Relaxed structures: amorphous Al0.9Nd0.1O0.91N0.39 on GaN

The learned potential PET-MAD made the insulator by melting and quenching. DFT then relaxed each cell, the stacks only partly.

A cell of the glass alone (Al48N21Nd5O48), relaxed in r2SCAN:
122
Lattice="11.4684 0.113 0.3076 0.113 11.3731 0.065 0.3076 0.065 11.3972" pbc="T T T"
Al 1.965 5.116 0.187
O 6.104 10.148 0.222
Al 9.223 4.214 0.282
O 5.986 7.038 0.257
Al 2.959 8.07 0.294
Al 1.15 0.313 0.515
N 8.436 5.904 0.789
O 10.398 8.038 0.814
O 2.764 10.588 0.822
O 8.776 10.922 0.955
O 11.479 10.643 1.123
Al 7.433 9.792 1.286
O 4.643 0.559 1.621
Al 2.253 2.998 1.641
O 1.207 4.533 1.652
Al 6.904 6.851 1.818
N 1.595 1.335 1.936
O 5.076 5.245 1.92
O 3.218 8.068 1.976
N 9.8 3.863 2.105
O 8.047 8.286 2.098
Al 3.039 0.149 2.202
Al 10.079 10.907 2.195
N 6.884 2.467 2.387
Al 8.858 5.393 2.524
Al 9.851 8.042 2.515
Al 4.217 6.789 2.58
Al 5.979 0.867 2.817
Al 8.78 2.434 2.846
Al 11.192 4.791 2.908
O 6.784 10.546 2.853
O 9.71 0.942 3.045
O 5.673 7.717 2.965
Al 6.162 4.157 3.085
O 10.436 9.506 3.237
N 10.183 6.425 3.367
N 2.738 3.084 3.454
N 7.354 5.601 3.504
O 2.982 6.107 3.679
Al 1.565 1.534 3.809
Al 6.371 9.103 3.89
O 2.673 11.221 3.942
O 4.96 1.08 4.251
O 0.377 4.64 4.253
Al 2.165 4.62 4.272
Al 4.072 2.605 4.637
O 8.898 2.669 4.594
O 5.367 3.788 4.632
Al 8.065 6.764 4.884
Al 2.544 7.326 4.888
Nd 0.376 9.935 4.937
N 0.241 1.217 4.98
N 7.641 8.512 5.041
O 5.125 9.839 4.974
Al 10.821 6.202 5.198
Al 3.953 11.325 5.231
Al 9.81 1.251 5.293
N 0.774 7.217 5.297
O 9.751 10.81 5.627
O 2.723 8.958 5.659
N 3.034 1.707 5.949
O 2.756 4.598 5.957
O 3.993 6.816 5.995
Nd 7.567 3.623 6.184
N 9.193 6.082 6.208
Al 8.54 9.636 6.217
Al 1.104 1.817 6.524
Al 5.846 10.091 6.58
O 7.334 10.884 6.735
Al 3.917 8.334 6.812
O 8.944 1.707 6.918
Al 4.205 5.293 6.878
O 4.545 11.203 6.97
Al 1.045 7.689 7.056
Al 4.416 1.569 7.281
O 0.628 3.344 7.312
O 5.807 4.851 7.298
O 6.144 1.917 7.365
Al 1.769 4.594 7.455
O 5.354 8.799 7.636
N 11.749 9.379 7.635
Al 7.583 0.873 7.742
O 0.257 0.888 7.765
N 8.709 8.777 7.811
O 0.821 6.083 7.856
Al 8.796 6.931 7.91
O 2.797 7.942 8.183
O 8.107 3.833 8.425
N 3.23 5.086 8.516
Al 0.601 10.7 8.451
O 3.573 2.333 8.67
Al 10.272 8.917 8.702
Al 6.736 4.838 8.848
O 2.415 10.818 8.837
O 7.338 6.492 8.87
Nd 9.949 2.485 9.015
Al 2.891 9.279 9.436
N 8.081 0.593 9.491
Al 2.564 6.578 9.513
N 10.073 7.171 9.458
Al 2.928 0.955 9.596
Al 11.265 5.853 9.632
Al 3.974 3.805 9.675
Nd 6.583 8.545 9.696
N 10.812 10.195 10.002
O 10.548 4.414 10.237
O 4.517 0.634 10.268
N 5.691 4.228 10.275
O 1.198 5.73 10.367
O 1.507 1.285 10.485
O 4.325 9.174 10.492
Al 9.132 10.727 10.531
N 1.811 8.409 10.579
O 8.483 8.997 10.926
Nd 6.775 1.984 11.021
N 3.621 6.354 11.148
O 8.805 2.795 11.161
Al 9.373 7.423 11.173
O 3.126 3.604 11.376
Al 11.718 9.296 11.377
Al 5.324 5.625 11.465
Al 4.773 10.754 11.515

A cell of the glass alone (Al48N21Nd5O48), relaxed in r2SCAN:
122
Lattice="10.9787 0.2668 -0.1314 0.2668 12.0115 -0.1504 -0.1314 -0.1504 11.6394" pbc="T T T"
O 7.509 11.983 -0.002
Al 7.871 2.945 0.144
Al 7.758 5.882 0.1
O 7.028 7.454 0.125
Al 5.688 0.806 0.196
O 10.176 11.577 0.22
O 9.519 6.035 0.341
O 9.431 2.408 0.402
O 2.906 6.03 0.367
O 3.986 9.176 0.44
Al 0.171 2.218 0.506
Al 5.706 10.031 0.57
Al 3.243 10.746 0.716
O 6.313 2.345 0.773
O 1.033 3.723 0.917
O 9.323 8.704 0.868
O 7.426 4.468 1.001
N 4.826 11.695 0.984
Al 5.673 4.057 1.192
Al 0.757 11.392 1.318
O 5.128 5.835 1.415
Al 7.673 8.345 1.493
Al 9.909 7.136 1.696
O 0.731 1.144 1.824
Al 3.543 6.271 2.045
N 6.795 9.769 2.088
Nd 8.619 11.558 2.144
N 2.491 10.921 2.379
O 4.682 3.384 2.482
O 10.828 10.689 2.482
O 8.33 7.126 2.58
Al 4.182 11.653 2.773
N 0.263 7.245 2.856
Nd 2.335 3.113 2.993
O 3.225 7.689 3.006
O 2.474 5.33 3.055
O 6.883 1.161 3.227
Al 10.963 9.141 3.445
Al 2.927 9.379 3.371
Al 5.481 2.196 3.496
O 3.913 1.197 3.708
Al 1.716 6.813 3.792
O 4.527 10.188 3.764
Al 6.238 9.62 3.943
O 9.348 9.153 4.337
Al 8.269 7.461 4.362
Nd 0.972 11.539 4.444
N 1.551 9.19 4.559
N 9.273 0.219 4.756
N 6.7 8.139 4.902
Al 7.072 0.855 5.026
O 8.89 6.036 5.108
N 6.923 11.04 5.051
O 3.148 3.503 5.211
N 5.681 2.267 5.3
Al 8.768 10.583 5.326
Al 3.771 1.825 5.509
O 1.584 6.504 5.51
N 1.894 1.274 5.795
O 10.106 3.203 5.767
Al 9.417 1.523 6.088
Al 9.201 4.763 6.188
Al 5.716 10.979 6.482
Al 5.973 7.976 6.587
O 4.134 0.251 6.681
Al 0.743 2.404 6.684
O 4.878 9.471 6.653
N 7.758 1.417 6.759
Al 0.453 6.691 6.843
O 4.612 6.812 6.782
Nd 2.832 8.443 6.767
O 1.597 10.719 6.816
Al 6.505 2.784 6.869
Nd 3.435 4.833 7.029
N 9.2 10.561 7.104
Al 2.349 0.133 7.168
O 7.763 4.196 7.242
O 10.464 5.566 7.154
O 10.677 1.365 7.414
Al 11.022 10.326 7.426
N 10.916 8.463 7.693
Al 8.171 12.029 7.818
N 1.456 3.357 8.023
O 1.883 6.418 7.963
N 5.109 2.795 8.102
N 6.391 11.524 8.149
N 7.084 8.274 8.154
Al 8.972 8.781 8.266
Al 4.724 0.897 8.513
O 2.815 0.837 8.746
Al 0.349 4.604 8.688
Al 7.97 4.332 9.017
Al 10.536 0.89 9.129
Al 6.787 9.959 9.106
O 0.389 10.957 9.088
N 2.571 8.804 9.325
O 8.812 0.684 9.419
O 9.671 4.507 9.385
Al 1.183 7.431 9.376
Al 1.992 2.302 9.454
O 9.227 7.519 9.755
N 8.575 9.998 9.779
Al 5.474 2.944 9.898
O 7.308 5.702 9.945
Al 6.564 7.471 9.877
O 7.287 3.055 10.045
O 4.769 6.903 10.096
Al 1.344 9.919 10.128
N 0.722 5.719 10.158
O 4.986 1.262 10.283
Al 9.931 6.031 10.318
Al 4.075 8.571 10.316
O 0.512 1.632 10.361
N 5.749 9.349 10.425
O 2.66 3.475 10.503
Al 8.807 11.583 10.638
O 0.357 8.579 10.696
Al 9.602 8.917 10.834
O 5.066 4.174 11.076
Al 4.397 5.745 11.32
Al 1.668 4.639 11.352
O 1.705 10.965 11.46

A cell of the glass alone (Al48N21Nd5O48), relaxed in r2SCAN:
122
Lattice="11.5652 0.1017 -0.1605 0.1017 11.7288 -0.0232 -0.1605 -0.0232 11.4936" pbc="T T T"
Al 2.223 6.27 -0.027
O 2.649 8 -0.004
O 0.678 10.031 0.257
Al 1.721 11.469 0.313
Al 8.505 0.677 0.381
O 9.951 1.922 0.44
Nd 2.462 3.015 0.351
O 5.947 3.782 0.371
O 3.388 10.709 0.404
Al 6.195 2.045 0.545
O 7.398 10.922 0.499
O 4.538 1.502 0.589
Al 3.89 9.004 0.667
N 7.192 6.181 0.768
Al 7.878 9.232 0.855
O 9.669 9.374 1.127
N 10.243 4.97 1.359
Al 3.891 0.219 1.576
O 1.79 5.455 1.576
Al 10.531 3.099 1.693
Al 6.149 4.969 1.711
O 2.21 0.725 1.821
O 0.658 2.748 1.787
N 7.409 1.27 1.853
Al 8.609 5.771 2.014
Al 6.844 11.25 2.208
Al 0.113 5.709 2.314
O 4.622 5.461 2.393
O 0.226 7.461 2.44
O 3.921 8.799 2.406
Al 10.347 8.537 2.508
N 7.077 9.397 2.569
N 7.562 4.345 2.751
O 5.166 11.489 2.77
Al 8.074 2.543 2.943
O 2.858 3.305 2.89
Al 2.976 5.074 2.955
Al 1.654 1.99 3.075
N 9.239 7.203 3.225
N 9.882 2.636 3.336
Al 5.394 8.848 3.342
O 10.83 9.679 3.717
O 11.243 5.235 3.917
O 6.15 7.252 3.9
Al 7.781 8.185 3.877
Nd 1.859 8.94 3.932
Al 4.899 6.01 4.234
N 3.068 6.3 4.375
O 2.946 10.966 4.444
N 0.879 1.316 4.53
Al 10.701 1.536 4.636
O 7.414 2.357 4.566
Al 10.119 4.004 4.588
Al 7.152 4.187 4.554
Al 10.715 6.835 4.577
Al 4.676 11.437 4.621
N 5.427 4.412 4.885
O 4.158 1.404 4.976
N 5.165 9.593 5.001
O 9.549 0.282 5.308
O 8.675 4.768 5.269
O 0.672 7.43 5.253
Al 10.557 10.339 5.323
N 8.139 9.115 5.386
Al 4.62 2.944 5.487
O 6.617 11.722 5.507
Al 1.83 0.193 5.588
Al 7.848 1.073 5.702
O 0.795 10.361 5.804
O 10.457 2.799 5.921
Al 2.133 6.673 5.944
Al 6.699 10.036 6.002
O 9.936 6.778 6.141
O 2.849 8.524 6.402
Al 4.643 8.597 6.499
Al 9.03 8.264 6.657
O 10.362 9.385 6.837
Al 8.737 5.658 6.925
O 7.848 2.316 7.057
O 5.06 6.978 7.061
O 4.821 3.165 7.227
O 7.043 5.099 7.221
Al 2.008 9.912 7.186
N 2.233 0.01 7.393
Al 9.561 2.854 7.446
N 1.995 5.684 7.439
O 5.775 9.565 7.535
Al 6.514 3.459 7.553
O 9.743 4.528 7.813
Al 6.518 6.646 8.042
N 8.228 7.319 7.969
O 8.096 11.169 8.234
Al 11.17 9.739 8.326
O 11.064 11.512 8.33
Nd 3.914 5.123 8.428
Nd 0.171 5.393 8.779
N 1.409 9.612 8.919
Al 1.296 11.697 8.867
Al 9.371 0.161 8.971
N 9.6 1.985 9.092
O 6.594 3.464 9.276
Al 9.04 7.716 9.64
Nd 6.534 10.318 9.589
N 5.879 6.155 9.692
Al 8.04 2.646 9.845
N 10.531 8.861 9.751
O 9.77 6.211 10.052
Al 0.977 8.548 10.44
N 1.013 0.979 10.539
Al 10.938 2.062 10.455
O 11.329 3.819 10.462
O 0.74 6.76 10.469
O 2.781 4.889 10.582
N 7.715 8.532 10.629
O 7.159 1.405 10.732
Al 6.734 4.811 10.653
O 9.497 11.415 10.721
O 8.373 4.031 10.848
Al 9.915 4.85 11.034
Al 6.318 7.359 11.007
Al 10.344 9.938 11.179
O 5.216 8.713 11.34

A cell of the glass alone (Al48N21Nd5O48), relaxed in r2SCAN:
122
Lattice="11.6086 0.2021 0.1367 0.2021 11.4787 -0.0645 0.1367 -0.0645 11.4269" pbc="T T T"
O 2.078 1.696 0.058
Al 5.157 1.396 0.354
Al 3.179 10.409 0.419
Al 8.434 1.131 0.455
O 8.675 2.888 0.539
N 3.957 8.794 0.745
Al 0.48 9.287 0.751
O 6.721 1.018 0.949
Al 2.772 7.431 0.992
O 1.512 10.797 0.963
O 4.041 0.202 1.088
O 7.919 8.504 1.162
O 4.511 2.859 1.27
N 10.29 9.794 1.319
Al 1.196 1.123 1.468
O 1.16 7.885 1.525
O 3.655 6.109 1.7
Al 9.782 3.072 1.93
Nd 6.109 6.91 1.869
O 8.62 0.242 2.149
O 10.552 4.651 2.075
N 11.075 1.706 2.19
Nd 10.2 7.121 2.224
Al 8.445 9.813 2.237
Al 10.657 11.419 2.225
O 6.226 4.65 2.616
O 6.685 10.287 2.709
Al 3.738 0.599 2.834
Al 6.895 0.578 2.887
Al 5.128 3.277 2.896
O 8.155 6.617 3.004
N 2.079 1.382 3.119
Al 2.894 5.506 3.119
O 1.099 5.746 3.229
O 8.733 2.993 3.401
N 5.268 1.391 3.494
O 3.629 10.474 3.538
Al 11.401 4.758 3.558
N 11.837 10.936 3.6
N 3.654 3.993 3.745
Al 5.319 9.706 3.737
O 5.449 7.949 3.901
Al 0.216 1.167 4.03
O 9.082 9.653 3.966
Al 2.348 2.805 4.279
O 3.054 6.81 4.317
Al 1.921 10.63 4.33
O 0.637 3.34 4.427
Nd 7.814 4.891 4.371
O 11.226 8.048 4.361
Al 10.816 9.766 4.532
Al 1.35 7.242 4.55
N 7.602 0.64 4.774
Al 8.78 2.015 4.867
N 10.265 5.296 4.953
O 10.42 1.621 5.238
O 6.001 3.368 5.23
Al 4.507 7.208 5.195
O 1.821 9.002 5.151
Al 5.785 0.739 5.296
O 5.689 10.453 5.252
Al 4.396 4.031 5.5
Al 8.544 10.603 5.493
N 1.19 0.504 5.683
Al 10.603 6.952 5.71
O 2.807 3.27 5.945
Al 11.724 4.693 5.979
O 4.896 5.699 6.046
N 0.756 6.253 6.03
O 10.315 10.606 6.008
O 8.277 3.099 6.222
O 4.238 8.28 6.507
Al 11.035 0.545 6.685
Al 2.714 9.084 6.689
Al 6.454 2.747 6.895
O 9.807 7.812 6.89
O 7.957 9.998 7.024
N 5.506 1.121 7.093
O 3.249 10.605 7.323
Al 1.936 0.501 7.415
O 0.421 3.759 7.403
O 4.845 3.601 7.492
Nd 5.671 9.961 7.496
Al 2.254 3.613 7.571
Al 1.334 6.59 7.699
Al 4.552 5.324 7.816
O 9.986 1.563 7.857
Al 8.945 2.965 7.851
O 7.201 7.661 7.929
Al 8.672 8.588 7.908
O 1.721 8.358 7.961
N 2.756 5.397 8.074
N 0.633 11.315 8.326
N 2.575 1.985 8.41
Al 4.487 1.996 8.437
O 7.309 2.86 8.492
O 9.449 4.286 8.887
Al 11.171 4.422 9.114
O 5.677 5.519 9.1
Al 1.358 9.776 9.14
N 0.325 5.966 9.202
Al 6.365 7.098 9.299
Al 10.756 1.094 9.413
O 5.214 8.402 9.37
N 9.298 8.661 9.711
O 11.499 2.745 9.881
Al 2.129 5.574 9.864
Al 1.624 2.394 10.004
Al 10.967 7.577 10.076
O 2.934 9.963 10.077
N 4.974 2.233 10.226
Nd 7.204 4.02 10.35
Al 3.848 8.436 10.367
N 11.865 9.181 10.502
N 9.643 0.319 10.643
N 2.29 4.006 10.609
O 2.832 6.993 10.61
Al 10.176 10.021 10.747
O 7.202 6.582 10.826
Al 8.556 7.688 11.089
Al 3.595 3.038 11.307
O 10.064 6.813 11.428

A cell of the glass alone (Al48N21Nd5O48), relaxed in r2SCAN:
122
Lattice="11.6444 0.0587 0.1968 0.0587 11.4158 -0.0853 0.1968 -0.0853 11.4218" pbc="T T T"
Al 7.28 2.479 0.147
O 6.625 6.693 0.102
N 11.114 9.573 0.134
O 10.903 3.029 0.319
N 6.022 3.921 0.283
Al 4.749 2.557 0.419
Al 8.355 6.433 0.526
Al 2.619 9.251 0.503
N 6.05 1.054 0.614
O 3.9 10.467 0.57
Al 6.696 8.433 0.799
N 8.605 8.178 0.943
Al 1.942 5.879 1.048
O 2.731 7.53 0.976
O 8.191 3.104 1.519
O 11.21 0.461 1.575
O 1.66 10.049 1.778
O 3.761 2.489 1.855
O 5.354 8.042 1.938
Al 6.926 4.32 1.952
O 7.165 9.832 2.034
Al 11.531 10.12 1.955
O 3.398 5.411 2.06
O 0.613 5.864 2.093
Al 6.665 0.129 2.177
O 8.079 5.691 2.163
Al 3.855 7.14 2.31
Nd 10.126 2.268 2.508
Al 8.72 9.048 2.598
Nd 3.024 0.382 2.661
Al 4.008 3.957 2.823
O 8.155 0.759 2.858
O 5.15 10.968 2.942
N 10.345 9.657 3.202
Al 5.092 9.15 3.325
N 5.771 4.348 3.409
Al 8.778 6.152 3.744
Al 0.216 5.823 3.756
N 3.63 8.105 3.836
O 10.225 5.115 3.942
N 8.483 7.955 4.205
O 3.544 3.141 4.314
Al 7.886 1.423 4.444
O 8.918 2.792 4.456
O 11.152 1.056 4.646
Al 10.191 8.688 4.716
O 6.066 9.556 4.733
N 6.138 1.447 4.8
Al 5.283 2.999 4.766
O 11.247 7.315 4.918
O 3.617 11.295 4.87
Al 6.198 5.323 4.99
N 1.656 5.819 4.985
Al 5.416 11.252 4.973
O 8.018 5.265 5.102
Al 2.506 7.462 5.058
Al 9.53 4.081 5.443
Al 7.105 8.351 5.437
O 6.164 6.907 5.74
Al 10.295 0.012 5.827
O 8.541 0.378 5.757
O 1.789 1.915 6
Al 11.705 2.104 5.981
N 11.375 3.859 6.081
Nd 2.514 4.055 6.225
N 5.341 4.212 6.164
Al 2.6 0.432 6.268
Al 0.36 6.634 6.271
N 10.473 9.638 6.358
N 1.729 7.922 6.685
O 6.02 11.08 6.745
O 1.414 10.859 6.816
Al 0.61 9.323 6.919
Al 7.412 0.57 7.101
O 7.709 8.675 7.123
O 10.96 1.002 7.214
N 8.953 3.964 7.322
Nd 7.843 6.067 7.454
O 3.623 0.526 7.654
Al 5.573 3.422 7.729
Al 10.704 4.388 7.711
N 10.642 6.286 7.684
O 6.799 2.062 7.828
Al 9.197 9.463 7.776
Al 4.937 10.845 8.073
Al 0.411 0.208 8.319
O 3.941 3.14 8.332
O 8.514 11.171 8.281
O 2.318 5.252 8.482
O 5.181 9.186 8.474
Al 7.985 3.181 8.587
O 0.221 9.729 8.61
Nd 3.752 7.37 8.772
O 6.629 4.352 8.895
O 6.281 6.908 9.006
Al 6.832 8.57 9.093
O 1.694 1.415 9.209
Al 3.49 1.546 9.168
N 11.455 3.922 9.358
Al 10.151 6.838 9.402
N 9.056 8.436 9.356
Al 0.886 5.333 9.558
O 4.836 0.311 9.699
Al 9.178 0.693 9.741
Al 3.305 4.259 9.792
O 0.231 6.994 9.822
N 10.994 0.812 9.911
Al 0.308 2.287 10.033
Al 0.663 8.73 10.009
N 8.631 2.44 10.118
O 4.408 5.562 10.103
O 2.421 8.796 10.212
Al 6.139 5.4 10.395
N 9.342 5.553 10.52
O 3.659 2.639 10.639
Al 9.986 3.849 10.642
O 6.496 9.4 10.747
O 1.946 4.906 10.954
Al 9.474 9.168 11.059
Al 5.501 10.917 11.065
O 9.137 10.97 11.057
Al 10.933 11.279 11.34

A cell of the glass alone (Al48N21Nd5O48), relaxed in r2SCAN:
122
Lattice="11.3927 -0.0215 0.0183 -0.0215 11.169 0.2378 0.0183 0.2378 11.4558" pbc="T T T"
Al 7.537 3.601 0.24
O 4.434 6.818 0.159
N 8.905 8.865 0.36
N 2.935 9.249 0.392
O 6.23 4.713 0.478
N 6.557 2.119 0.624
N 9.307 0.532 0.755
Al 1.531 10.407 0.761
Al 2.727 3.644 1.13
O 3.975 2.4 1.206
Al 7.659 0.899 1.439
Al 5.368 3.558 1.535
O 8.783 4.102 1.498
O 1.707 6.632 1.474
Al 9.812 10.029 1.514
Al 3.555 6.407 1.601
O 1.147 3.303 1.715
O 0.172 9.998 1.746
N 5.082 10.531 1.707
Al 8.909 7.632 1.819
Al 4.025 0.843 1.894
N 3.887 4.743 2.124
O 2.456 11.161 2.106
Al 3.743 9.312 2.205
N 7.339 6.765 2.349
O 4.327 7.66 2.601
Al 8.493 5.347 2.791
N 10.113 6.411 2.835
Al 0.603 6.26 2.86
N 7.297 0.295 3.13
N 9.356 9.08 3.087
O 6.078 3.631 3.184
Al 0.767 3.196 3.381
Al 5.932 7.321 3.395
O 4.548 1.158 3.561
Al 5.51 10.687 3.723
Al 4.696 4.552 3.846
O 1.15 4.899 3.836
O 0.776 7.696 3.931
O 3.747 9.81 3.934
Al 8.002 9.895 3.937
O 1.585 1.747 4.009
Al 10.363 7.867 4.023
Nd 1.072 10.626 3.972
O 6.404 8.935 4.077
O 10.685 3.062 4.408
O 8.224 4.89 4.556
Al 3.255 1.877 4.672
Nd 7.01 2.124 4.678
N 5.448 6.08 4.766
N 3.593 3.634 4.944
Al 2.268 4.806 5.225
O 10.556 11.215 5.274
Al 9.567 4.103 5.473
O 2.602 6.539 5.477
Al 10.408 1.698 5.597
O 5.667 10.701 5.642
Al 7.048 5.758 5.69
O 10.653 8.378 5.71
Al 3.595 9.792 5.699
O 8.167 9.817 5.697
Al 1.176 7.773 5.774
O 1.877 9.362 5.802
N 3.278 0.533 5.947
N 8.882 2.518 6.148
Al 4.252 6.706 6.123
Al 6.486 9.066 6.092
Al 9.826 9.855 6.203
O 7.375 7.366 6.408
O 1.208 4.319 6.516
O 10.097 5.327 6.566
N 4.632 8.469 6.599
Al 5.032 0.61 6.656
O 6.114 1.906 6.729
O 0.109 1.678 7.053
O 6.815 4.762 7.114
Al 0.148 5.517 7.453
N 1.041 7.171 7.647
Al 2.693 0.466 7.68
Al 1.092 3.015 7.677
N 3.879 5.5 7.907
O 9.945 10.301 7.874
O 6.662 9.304 8.013
Al 11.135 0.289 8.179
Nd 7.728 2.847 8.206
Al 7.434 7.663 8.157
O 4.319 10.931 8.321
Al 5.654 5.125 8.428
Al 4.841 9.225 8.4
N 2.508 2.165 8.486
Al 2.662 6.708 8.517
O 1.273 10.572 8.478
O 0.376 4.274 8.768
Al 1.078 8.751 8.822
O 3.095 8.506 8.898
Al 3.594 3.797 9.024
O 6.329 6.633 9.044
N 5.385 3.52 9.339
O 8.698 8.052 9.25
O 10.197 0.905 9.503
O 6.908 1.033 9.561
Nd 8.347 10.481 9.808
Al 2.518 1.839 10.349
O 8.514 4.161 10.284
O 2.378 6.686 10.27
O 5.146 9.233 10.277
Al 5.705 2.028 10.409
N 0.155 8.406 10.367
Al 0.757 4.139 10.506
O 4.13 0.997 10.601
Al 9.783 7.948 10.63
N 2.519 3.692 10.681
Al 3.546 8.175 10.66
O 1.106 0.913 10.989
Al 10.616 1.486 11.125
O 10.787 3.202 11.131
O 0.049 5.577 11.199
Al 0.99 7.049 11.264
Nd 6.708 7.075 11.345
Al 9.795 4.825 11.442
Al 4.536 10.509 11.403
O 9.163 6.549 11.553
